Relaxed structures from a DFT study of interstitial N at the 1/2⟨110⟩ edge dislocation in Ir (Fm-3m)

They can include metastable forms and reference structures, such as a clean host or a free molecule. Learned potentials proposed many of the starting structures, and made any amorphous part.

The defect in the dipole's cell (Ir744N), relaxed in PBEsol with the first 504 atoms held:
745
Lattice="42.242 0 0 0.0701 26.5451 2.3458 0 0 9.383" pbc="T T T"
Ir 2.668 1.22 0.73
Ir 16.853 1.278 0.72
Ir 5.489 1.352 0.706
Ir 8.315 1.439 0.677
Ir 11.181 1.449 0.669
Ir 14.026 1.4 0.69
Ir 28.224 7.383 0.734
Ir 30.926 7.353 0.733
Ir 33.63 7.372 0.733
Ir 36.332 7.435 0.734
Ir 25.526 7.457 0.736
Ir 39.026 7.532 0.736
Ir 22.84 7.565 0.741
Ir 41.702 7.654 0.747
Ir 39.303 0.955 0.769
Ir 42.103 1.085 0.75
Ir 20.177 7.7 0.76
Ir 2.107 7.796 0.775
Ir 17.555 7.863 0.803
Ir 4.707 7.96 0.83
Ir 7.276 8.044 0.896
Ir 9.841 8.022 0.949
Ir 12.414 8.031 0.931
Ir 14.977 8.009 0.867
Ir 6.8 3.602 1.431
Ir 9.733 3.622 1.377
Ir 12.665 3.618 1.392
Ir 37.836 3.08 1.538
Ir 21.181 3.238 1.515
Ir 40.616 3.198 1.523
Ir 1.162 3.329 1.503
Ir 18.383 3.382 1.49
Ir 3.962 3.468 1.474
Ir 15.565 3.534 1.456
Ir 26.924 9.634 1.507
Ir 29.598 9.582 1.502
Ir 32.273 9.576 1.502
Ir 34.949 9.616 1.505
Ir 24.257 9.728 1.515
Ir 37.622 9.698 1.511
Ir 40.283 9.813 1.522
Ir 0.686 9.95 1.541
Ir 21.604 9.854 1.529
Ir 40.096 16.521 1.542
Ir 35.063 2.984 1.55
Ir 18.97 10.005 1.554
Ir 3.313 10.1 1.57
Ir 5.931 10.223 1.606
Ir 13.737 10.248 1.623
Ir 16.351 10.158 1.589
Ir 8.541 10.271 1.633
Ir 11.137 10.272 1.638
Ir 0.492 16.664 1.564
Ir 3.149 16.787 1.577
Ir 16.514 16.827 1.579
Ir 5.818 16.881 1.584
Ir 8.494 16.936 1.588
Ir 11.169 16.945 1.59
Ir 13.844 16.908 1.586
Ir 8.284 5.759 2.011
Ir 11.192 5.761 1.983
Ir 14.15 5.728 2.069
Ir 17.116 5.632 2.23
Ir 5.264 5.703 2.182
Ir 30.916 5.138 2.314
Ir 25.435 5.249 2.306
Ir 33.652 5.159 2.313
Ir 36.393 5.227 2.308
Ir 39.138 5.327 2.3
Ir 22.684 5.359 2.296
Ir 41.892 5.447 2.288
Ir 19.923 5.49 2.277
Ir 2.424 5.579 2.26
Ir 33.597 11.81 2.27
Ir 36.253 11.873 2.282
Ir 38.904 11.98 2.296
Ir 41.544 12.115 2.315
Ir 20.355 12.164 2.323
Ir 1.937 12.261 2.339
Ir 38.68 18.671 2.3
Ir 41.312 18.822 2.337
Ir 40.864 25.39 2.347
Ir 1.424 25.523 2.329
Ir 4.221 25.648 2.309
Ir 7.017 25.749 2.291
Ir 15.44 25.696 2.301
Ir 9.823 25.798 2.282
Ir 12.638 25.779 2.285
Ir 17.726 12.317 2.352
Ir 4.569 12.395 2.368
Ir 15.094 12.433 2.383
Ir 7.204 12.476 2.398
Ir 9.835 12.503 2.415
Ir 12.462 12.49 2.409
Ir 1.739 18.95 2.353
Ir 4.428 19.056 2.357
Ir 7.128 19.131 2.358
Ir 15.235 19.091 2.356
Ir 9.832 19.166 2.358
Ir 12.534 19.152 2.358
Ir 38.052 25.254 2.368
Ir 6.901 1.404 3.036
Ir 12.611 1.437 3.022
Ir 9.741 1.451 3.015
Ir 37.904 0.892 3.124
Ir 40.702 1.019 3.105
Ir 1.263 1.153 3.086
Ir 18.266 1.205 3.077
Ir 4.078 1.289 3.065
Ir 15.44 1.345 3.052
Ir 26.874 7.415 3.08
Ir 29.575 7.362 3.079
Ir 32.278 7.357 3.079
Ir 34.981 7.399 3.079
Ir 24.181 7.507 3.083
Ir 37.68 7.48 3.08
Ir 21.505 7.63 3.094
Ir 40.367 7.59 3.086
Ir 0.788 7.722 3.104
Ir 18.86 7.777 3.123
Ir 3.413 7.877 3.145
Ir 37.529 14.145 3.074
Ir 40.161 14.284 3.102
Ir 0.554 14.429 3.126
Ir 19.109 14.479 3.132
Ir 3.196 14.561 3.144
Ir 16.465 14.604 3.149
Ir 0.226 21.094 3.146
Ir 2.979 21.211 3.135
Ir 5.723 21.307 3.128
Ir 13.938 21.339 3.125
Ir 16.682 21.254 3.132
Ir 8.463 21.368 3.123
Ir 11.2 21.38 3.123
Ir 16.264 7.949 3.179
Ir 5.994 8.019 3.209
Ir 13.695 8.034 3.247
Ir 5.849 14.661 3.157
Ir 8.505 14.715 3.168
Ir 11.159 14.723 3.171
Ir 13.813 14.687 3.163
Ir 39.701 20.963 3.17
Ir 8.557 8.041 3.273
Ir 11.129 8.018 3.297
Ir 8.262 3.624 3.741
Ir 11.193 3.619 3.722
Ir 19.783 3.308 3.849
Ir 2.56 3.398 3.836
Ir 5.374 3.54 3.803
Ir 16.979 3.456 3.82
Ir 14.134 3.597 3.773
Ir 28.261 9.602 3.85
Ir 30.936 9.573 3.847
Ir 33.611 9.59 3.849
Ir 36.449 3.028 3.89
Ir 39.225 3.137 3.877
Ir 42.009 3.262 3.859
Ir 25.59 9.676 3.856
Ir 36.286 9.652 3.853
Ir 22.928 9.787 3.867
Ir 38.954 9.752 3.861
Ir 20.285 9.927 3.886
Ir 41.608 9.879 3.876
Ir 2.001 10.024 3.9
Ir 17.659 10.085 3.916
Ir 4.623 10.17 3.934
Ir 38.783 16.446 3.872
Ir 41.413 16.594 3.9
Ir 1.818 16.728 3.917
Ir 4.482 16.838 3.927
Ir 17.845 16.773 3.92
Ir 7.156 16.914 3.933
Ir 9.832 16.946 3.935
Ir 12.507 16.933 3.934
Ir 15.18 16.873 3.929
Ir 40.962 23.214 3.93
Ir 1.507 23.342 3.911
Ir 4.286 23.459 3.897
Ir 7.058 23.548 3.886
Ir 15.374 23.501 3.892
Ir 9.83 23.593 3.882
Ir 12.601 23.575 3.884
Ir 15.043 10.213 3.953
Ir 7.238 10.257 3.968
Ir 9.84 10.274 3.984
Ir 12.435 10.265 3.979
Ir 9.744 5.763 4.33
Ir 6.777 5.737 4.43
Ir 12.648 5.752 4.35
Ir 15.676 5.691 4.517
Ir 24.061 5.301 4.647
Ir 37.765 5.274 4.65
Ir 21.305 5.423 4.634
Ir 40.514 5.385 4.641
Ir 1.031 5.513 4.623
Ir 3.833 5.646 4.58
Ir 18.526 5.561 4.604
Ir 34.925 11.836 4.621
Ir 37.58 11.921 4.634
Ir 5.619 25.703 4.646
Ir 14.04 25.745 4.637
Ir 8.418 25.781 4.63
Ir 11.232 25.798 4.628
Ir 32.284 5.142 4.66
Ir 35.022 5.188 4.657
Ir 40.225 12.045 4.651
Ir 21.671 12.089 4.657
Ir 0.62 12.187 4.672
Ir 19.04 12.241 4.683
Ir 3.253 12.332 4.699
Ir 5.886 12.443 4.729
Ir 16.41 12.382 4.713
Ir 13.778 12.468 4.744
Ir 39.99 18.75 4.668
Ir 0.401 18.888 4.692
Ir 3.081 19.006 4.701
Ir 16.582 19.046 4.701
Ir 5.777 19.098 4.703
Ir 13.885 19.127 4.703
Ir 8.48 19.154 4.704
Ir 11.183 19.165 4.704
Ir 39.46 25.323 4.703
Ir 42.266 25.457 4.684
Ir 2.823 25.587 4.665
Ir 16.84 25.638 4.656
Ir 8.52 12.495 4.755
Ir 11.148 12.501 4.761
Ir 42.103 1.085 5.442
Ir 2.668 1.22 5.422
Ir 16.853 1.279 5.411
Ir 5.489 1.353 5.398
Ir 8.315 1.439 5.369
Ir 11.181 1.449 5.36
Ir 14.027 1.4 5.381
Ir 28.224 7.383 5.425
Ir 30.926 7.353 5.424
Ir 33.63 7.372 5.425
Ir 36.332 7.435 5.425
Ir 25.526 7.457 5.427
Ir 39.026 7.532 5.428
Ir 22.84 7.565 5.433
Ir 41.702 7.653 5.439
Ir 36.212 14.091 5.404
Ir 38.845 14.211 5.434
Ir 39.303 0.955 5.46
Ir 20.177 7.7 5.451
Ir 2.107 7.796 5.467
Ir 17.555 7.863 5.494
Ir 4.706 7.96 5.521
Ir 41.478 14.357 5.46
Ir 1.874 14.498 5.481
Ir 17.789 14.546 5.487
Ir 4.521 14.617 5.497
Ir 7.177 14.694 5.509
Ir 9.832 14.725 5.517
Ir 12.485 14.711 5.514
Ir 15.139 14.652 5.502
Ir 41.089 21.03 5.501
Ir 1.604 21.155 5.486
Ir 4.352 21.263 5.477
Ir 7.094 21.343 5.471
Ir 15.309 21.3 5.474
Ir 9.832 21.38 5.468
Ir 12.568 21.366 5.469
Ir 7.276 8.044 5.588
Ir 9.841 8.022 5.641
Ir 12.414 8.031 5.622
Ir 14.977 8.009 5.559
Ir 15.564 3.534 6.148
Ir 6.8 3.602 6.122
Ir 9.733 3.622 6.068
Ir 12.665 3.618 6.084
Ir 35.063 2.984 6.241
Ir 37.836 3.08 6.229
Ir 21.181 3.238 6.207
Ir 40.616 3.198 6.214
Ir 1.162 3.329 6.194
Ir 18.384 3.381 6.181
Ir 3.962 3.468 6.166
Ir 26.924 9.634 6.198
Ir 29.598 9.582 6.194
Ir 32.273 9.576 6.193
Ir 34.949 9.616 6.197
Ir 24.257 9.728 6.206
Ir 37.622 9.698 6.203
Ir 40.283 9.813 6.213
Ir 0.686 9.95 6.232
Ir 21.604 9.854 6.221
Ir 18.97 10.005 6.245
Ir 40.096 16.521 6.234
Ir 2.897 23.403 6.249
Ir 16.763 23.449 6.244
Ir 5.673 23.508 6.236
Ir 13.988 23.544 6.232
Ir 8.444 23.577 6.229
Ir 11.215 23.592 6.228
Ir 3.313 10.1 6.262
Ir 5.931 10.223 6.298
Ir 13.737 10.248 6.314
Ir 16.351 10.158 6.28
Ir 8.541 10.271 6.324
Ir 11.137 10.272 6.33
Ir 0.492 16.664 6.256
Ir 3.149 16.787 6.269
Ir 16.514 16.827 6.271
Ir 5.818 16.881 6.276
Ir 8.494 16.936 6.28
Ir 11.169 16.945 6.281
Ir 13.844 16.908 6.277
Ir 39.565 23.145 6.288
Ir 0.115 23.28 6.266
Ir 8.284 5.759 6.702
Ir 11.192 5.761 6.675
Ir 14.15 5.728 6.76
Ir 17.116 5.632 6.922
Ir 5.264 5.703 6.873
Ir 30.916 5.138 7.006
Ir 25.435 5.249 6.998
Ir 33.652 5.159 7.005
Ir 36.393 5.227 7
Ir 39.138 5.327 6.992
Ir 22.684 5.359 6.987
Ir 41.892 5.447 6.98
Ir 19.923 5.49 6.968
Ir 2.424 5.579 6.952
Ir 33.597 11.81 6.962
Ir 36.253 11.873 6.973
Ir 38.904 11.98 6.988
Ir 41.544 12.115 7.006
Ir 20.355 12.164 7.015
Ir 1.936 12.261 7.031
Ir 17.726 12.317 7.043
Ir 38.68 18.671 6.992
Ir 41.312 18.822 7.029
Ir 1.739 18.95 7.044
Ir 4.428 19.056 7.048
Ir 7.128 19.131 7.049
Ir 15.235 19.091 7.048
Ir 9.832 19.166 7.05
Ir 12.534 19.152 7.049
Ir 40.864 25.39 7.039
Ir 1.424 25.523 7.02
Ir 4.221 25.648 7.001
Ir 7.017 25.749 6.983
Ir 15.441 25.696 6.992
Ir 9.823 25.798 6.973
Ir 12.638 25.779 6.977
Ir 4.569 12.395 7.059
Ir 15.094 12.433 7.075
Ir 7.204 12.476 7.089
Ir 9.835 12.503 7.106
Ir 12.462 12.49 7.101
Ir 38.052 25.254 7.06
Ir 15.44 1.345 7.743
Ir 6.901 1.405 7.728
Ir 12.611 1.437 7.714
Ir 9.741 1.451 7.706
Ir 37.904 0.892 7.816
Ir 40.702 1.019 7.797
Ir 1.264 1.153 7.778
Ir 18.266 1.205 7.769
Ir 4.078 1.289 7.756
Ir 26.874 7.415 7.772
Ir 29.575 7.362 7.77
Ir 32.278 7.357 7.77
Ir 34.981 7.399 7.771
Ir 24.181 7.507 7.775
Ir 37.68 7.48 7.772
Ir 21.505 7.63 7.786
Ir 40.367 7.59 7.777
Ir 0.788 7.722 7.796
Ir 18.86 7.777 7.815
Ir 3.413 7.877 7.837
Ir 37.529 14.145 7.766
Ir 40.161 14.284 7.794
Ir 0.554 14.429 7.817
Ir 19.109 14.479 7.824
Ir 3.196 14.561 7.835
Ir 16.465 14.604 7.841
Ir 5.849 14.661 7.849
Ir 0.226 21.094 7.838
Ir 2.979 21.211 7.827
Ir 5.723 21.307 7.819
Ir 13.938 21.339 7.817
Ir 16.682 21.254 7.824
Ir 8.463 21.368 7.815
Ir 11.2 21.38 7.814
Ir 16.264 7.949 7.87
Ir 5.994 8.019 7.9
Ir 13.695 8.034 7.938
Ir 8.505 14.715 7.86
Ir 11.159 14.723 7.863
Ir 13.813 14.687 7.855
Ir 39.701 20.963 7.862
Ir 8.558 8.041 7.964
Ir 11.129 8.018 7.988
Ir 8.262 3.625 8.433
Ir 11.194 3.619 8.413
Ir 19.783 3.308 8.541
Ir 2.56 3.398 8.527
Ir 5.374 3.54 8.494
Ir 16.979 3.456 8.511
Ir 14.134 3.597 8.465
Ir 28.261 9.602 8.542
Ir 30.935 9.573 8.539
Ir 33.611 9.59 8.54
Ir 25.59 9.676 8.547
Ir 36.286 9.652 8.545
Ir 36.449 3.028 8.582
Ir 39.225 3.137 8.568
Ir 42.009 3.262 8.551
Ir 22.928 9.787 8.558
Ir 38.954 9.752 8.553
Ir 20.285 9.927 8.577
Ir 41.608 9.879 8.567
Ir 2.001 10.024 8.591
Ir 17.659 10.085 8.608
Ir 4.623 10.17 8.625
Ir 15.043 10.213 8.644
Ir 38.783 16.446 8.564
Ir 41.413 16.594 8.592
Ir 1.818 16.728 8.609
Ir 4.482 16.838 8.619
Ir 17.845 16.773 8.612
Ir 7.156 16.914 8.624
Ir 9.832 16.946 8.627
Ir 12.507 16.933 8.625
Ir 15.18 16.873 8.62
Ir 40.962 23.214 8.622
Ir 1.507 23.342 8.603
Ir 4.286 23.459 8.588
Ir 7.058 23.548 8.577
Ir 15.374 23.501 8.583
Ir 9.83 23.593 8.574
Ir 12.601 23.575 8.575
Ir 7.238 10.257 8.659
Ir 9.84 10.274 8.675
Ir 12.435 10.265 8.671
Ir 9.744 5.764 9.022
Ir 12.648 5.752 9.041
Ir 6.776 5.737 9.122
Ir 15.676 5.691 9.209
Ir 35.022 5.188 9.348
Ir 24.061 5.301 9.339
Ir 37.765 5.274 9.342
Ir 21.305 5.423 9.326
Ir 40.515 5.385 9.332
Ir 1.031 5.513 9.315
Ir 3.833 5.646 9.271
Ir 18.526 5.561 9.295
Ir 34.925 11.836 9.313
Ir 37.58 11.921 9.326
Ir 40.225 12.045 9.342
Ir 21.671 12.089 9.349
Ir 16.84 25.638 9.348
Ir 5.619 25.703 9.337
Ir 14.04 25.745 9.329
Ir 8.418 25.781 9.322
Ir 11.232 25.798 9.319
Ir 32.284 5.142 9.352
Ir 0.62 12.187 9.363
Ir 19.04 12.241 9.374
Ir 3.253 12.332 9.39
Ir 5.886 12.443 9.421
Ir 16.41 12.382 9.404
Ir 8.52 12.495 9.446
Ir 13.777 12.468 9.436
Ir 39.99 18.75 9.36
Ir 0.401 18.888 9.384
Ir 3.081 19.006 9.393
Ir 16.582 19.046 9.392
Ir 5.777 19.098 9.395
Ir 13.885 19.127 9.395
Ir 8.48 19.154 9.395
Ir 11.183 19.165 9.395
Ir 39.46 25.323 9.395
Ir 42.266 25.457 9.375
Ir 2.823 25.587 9.356
Ir 11.148 12.501 9.452
Ir 36.212 14.091 10.096
Ir 38.845 14.211 10.126
Ir 41.478 14.357 10.152
Ir 1.874 14.498 10.172
Ir 17.789 14.546 10.179
Ir 4.521 14.617 10.188
Ir 7.177 14.694 10.201
Ir 9.832 14.725 10.209
Ir 12.485 14.711 10.206
Ir 15.139 14.652 10.194
Ir 41.089 21.03 10.192
Ir 1.604 21.155 10.178
Ir 4.352 21.263 10.168
Ir 7.094 21.343 10.162
Ir 15.309 21.3 10.166
Ir 9.832 21.38 10.16
Ir 12.568 21.366 10.161
Ir 2.897 23.403 10.941
Ir 16.763 23.449 10.936
Ir 5.673 23.508 10.928
Ir 13.988 23.544 10.924
Ir 8.444 23.577 10.92
Ir 11.215 23.592 10.92
Ir 39.565 23.145 10.979
Ir 0.115 23.28 10.957
Ir 19.668 1.139 0.74
Ir 28.093 0.727 0.775
Ir 30.908 0.709 0.802
Ir 33.718 0.755 0.797
Ir 36.515 0.844 0.789
Ir 25.285 0.863 0.765
Ir 22.479 0.999 0.751
Ir 29.522 2.921 1.544
Ir 26.753 2.991 1.534
Ir 23.968 3.114 1.527
Ir 29.661 16.232 1.468
Ir 32.252 16.228 1.469
Ir 27.052 16.279 1.496
Ir 34.858 16.264 1.486
Ir 24.434 16.411 1.522
Ir 37.473 16.374 1.513
Ir 21.811 16.568 1.549
Ir 32.293 2.93 1.551
Ir 19.172 16.709 1.567
Ir 28.411 18.419 2.238
Ir 33.528 18.447 2.21
Ir 30.969 18.488 2.171
Ir 28.179 5.165 2.309
Ir 28.287 11.817 2.277
Ir 30.942 11.789 2.269
Ir 25.634 11.899 2.289
Ir 22.989 12.018 2.302
Ir 25.84 18.548 2.271
Ir 36.092 18.518 2.257
Ir 23.238 18.726 2.315
Ir 20.591 18.865 2.338
Ir 26.646 25.147 2.35
Ir 23.841 25.304 2.342
Ir 21.033 25.445 2.33
Ir 18.234 25.577 2.317
Ir 17.924 18.992 2.351
Ir 29.622 25.029 2.412
Ir 32.422 25.077 2.41
Ir 35.26 25.151 2.397
Ir 29.636 14.014 3.034
Ir 32.263 14.011 3.034
Ir 34.896 14.048 3.05
Ir 29.487 0.697 3.132
Ir 26.695 0.79 3.117
Ir 35.117 0.797 3.141
Ir 23.883 0.927 3.1
Ir 21.074 1.068 3.092
Ir 27.004 14.068 3.061
Ir 24.37 14.184 3.087
Ir 21.741 14.331 3.11
Ir 24.854 20.853 3.125
Ir 22.126 21.01 3.122
Ir 19.412 21.141 3.131
Ir 32.317 0.725 3.152
Ir 36.896 20.838 3.23
Ir 33.988 20.764 3.379
Ir 31.115 20.733 3.49
Ir 28.116 20.715 3.567
Ir 28.359 16.246 3.832
Ir 30.949 16.238 3.814
Ir 33.553 16.239 3.821
Ir 36.165 16.31 3.845
Ir 30.902 2.912 3.893
Ir 25.365 3.047 3.875
Ir 28.138 2.953 3.884
Ir 33.678 2.955 3.898
Ir 22.577 3.174 3.865
Ir 25.744 16.338 3.856
Ir 23.126 16.494 3.883
Ir 20.496 16.642 3.905
Ir 26.481 22.937 3.927
Ir 23.706 23.129 3.921
Ir 20.918 23.269 3.91
Ir 18.142 23.393 3.899
Ir 35.38 22.957 3.998
Ir 38.179 23.08 3.956
Ir 29.661 22.868 4.113
Ir 32.505 22.898 4.058
Ir 32.247 18.442 4.54
Ir 29.68 18.551 4.542
Ir 29.614 11.798 4.617
Ir 32.27 11.79 4.615
Ir 26.96 11.852 4.63
Ir 24.31 11.953 4.64
Ir 27.121 18.47 4.596
Ir 34.806 18.471 4.573
Ir 37.38 18.59 4.627
Ir 24.552 18.651 4.635
Ir 29.548 5.141 4.658
Ir 26.809 5.2 4.652
Ir 21.921 18.799 4.674
Ir 19.261 18.931 4.692
Ir 28.102 25.052 4.687
Ir 33.852 25.108 4.75
Ir 25.267 25.224 4.693
Ir 36.659 25.201 4.727
Ir 22.431 25.375 4.679
Ir 19.633 25.511 4.669
Ir 31.008 25.063 4.775
Ir 22.478 0.999 5.443
Ir 19.669 1.138 5.431
Ir 28.321 14.037 5.392
Ir 30.952 14.001 5.375
Ir 33.578 14.022 5.385
Ir 25.686 14.117 5.421
Ir 23.056 14.258 5.444
Ir 28.093 0.739 5.47
Ir 30.891 0.684 5.482
Ir 33.72 0.758 5.496
Ir 36.514 0.843 5.478
Ir 25.284 0.856 5.452
Ir 20.426 14.407 5.467
Ir 26.225 20.789 5.467
Ir 23.491 20.943 5.47
Ir 38.311 20.897 5.537
Ir 20.771 21.078 5.476
Ir 18.037 21.199 5.474
Ir 35.459 20.791 5.637
Ir 32.523 20.731 5.793
Ir 29.624 20.783 5.941
Ir 29.522 2.92 6.237
Ir 32.283 2.921 6.239
Ir 26.753 2.991 6.226
Ir 23.972 3.109 6.216
Ir 29.666 16.228 6.161
Ir 32.25 16.232 6.161
Ir 27.053 16.285 6.185
Ir 34.858 16.265 6.177
Ir 24.439 16.421 6.215
Ir 37.473 16.374 6.205
Ir 21.814 16.571 6.241
Ir 19.525 23.331 6.248
Ir 19.173 16.709 6.259
Ir 27.897 22.842 6.261
Ir 36.778 23.014 6.32
Ir 25.093 23.06 6.279
Ir 22.301 23.202 6.257
Ir 31.121 22.884 6.449
Ir 33.949 22.912 6.359
Ir 28.422 18.429 6.913
Ir 33.528 18.446 6.898
Ir 30.966 18.518 6.877
Ir 36.091 18.517 6.948
Ir 28.179 5.163 7
Ir 28.286 11.816 6.969
Ir 30.943 11.788 6.96
Ir 25.634 11.898 6.98
Ir 22.99 12.019 6.995
Ir 25.86 18.579 6.968
Ir 23.242 18.726 7.004
Ir 20.596 18.868 7.029
Ir 17.924 18.991 7.042
Ir 26.686 25.143 7.042
Ir 23.834 25.304 7.029
Ir 21.031 25.445 7.022
Ir 18.234 25.577 7.009
Ir 29.505 25.007 7.063
Ir 32.449 25.08 7.118
Ir 35.251 25.148 7.084
Ir 29.637 14.007 7.725
Ir 32.263 14.008 7.724
Ir 34.895 14.048 7.741
Ir 29.497 0.697 7.824
Ir 32.296 0.705 7.83
Ir 26.689 0.791 7.804
Ir 35.122 0.798 7.834
Ir 23.881 0.93 7.794
Ir 21.073 1.069 7.784
Ir 27.004 14.069 7.75
Ir 24.37 14.188 7.778
Ir 21.74 14.328 7.8
Ir 27.608 20.701 7.824
Ir 24.85 20.877 7.8
Ir 22.125 21.011 7.815
Ir 19.399 21.14 7.82
Ir 36.89 20.839 7.921
Ir 34.022 20.757 8.059
Ir 31.113 20.769 8.217
Ir 28.362 16.245 8.516
Ir 30.955 16.226 8.505
Ir 33.554 16.239 8.512
Ir 25.743 16.338 8.543
Ir 36.165 16.311 8.537
Ir 28.14 2.946 8.577
Ir 30.905 2.914 8.585
Ir 33.669 2.945 8.584
Ir 25.363 3.047 8.568
Ir 22.577 3.175 8.557
Ir 23.125 16.493 8.574
Ir 20.495 16.641 8.596
Ir 29.342 22.753 8.607
Ir 26.52 22.977 8.639
Ir 23.691 23.13 8.606
Ir 38.176 23.079 8.647
Ir 20.908 23.267 8.597
Ir 18.142 23.395 8.592
Ir 32.578 22.895 8.743
Ir 35.378 22.961 8.687
Ir 29.683 18.497 9.223
Ir 32.246 18.45 9.223
Ir 29.547 5.141 9.348
Ir 26.811 5.198 9.343
Ir 29.615 11.798 9.308
Ir 32.27 11.788 9.307
Ir 26.96 11.851 9.32
Ir 24.31 11.953 9.331
Ir 27.137 18.464 9.287
Ir 34.806 18.471 9.268
Ir 37.379 18.59 9.319
Ir 24.549 18.654 9.33
Ir 21.92 18.796 9.366
Ir 19.262 18.932 9.382
Ir 30.946 24.985 9.416
Ir 28.113 25.072 9.399
Ir 25.24 25.224 9.381
Ir 36.66 25.203 9.417
Ir 22.431 25.375 9.372
Ir 19.632 25.512 9.361
Ir 33.861 25.113 9.451
Ir 28.32 14.033 10.082
Ir 30.95 14.002 10.068
Ir 33.579 14.021 10.077
Ir 25.687 14.117 10.11
Ir 23.057 14.261 10.136
Ir 26.132 20.708 10.12
Ir 20.426 14.405 10.158
Ir 23.464 20.939 10.161
Ir 38.313 20.897 10.227
Ir 20.752 21.077 10.162
Ir 18.032 21.2 10.168
Ir 35.485 20.793 10.329
Ir 32.582 20.73 10.47
Ir 29.663 20.751 10.542
Ir 22.3 23.2 10.948
Ir 19.531 23.333 10.941
N 27.817 21.108 11.043
Ir 25.08 23.042 10.958
Ir 28.03 23.035 11.045
Ir 36.782 23.018 11.013
Ir 31.15 22.866 11.095
Ir 33.965 22.917 11.068
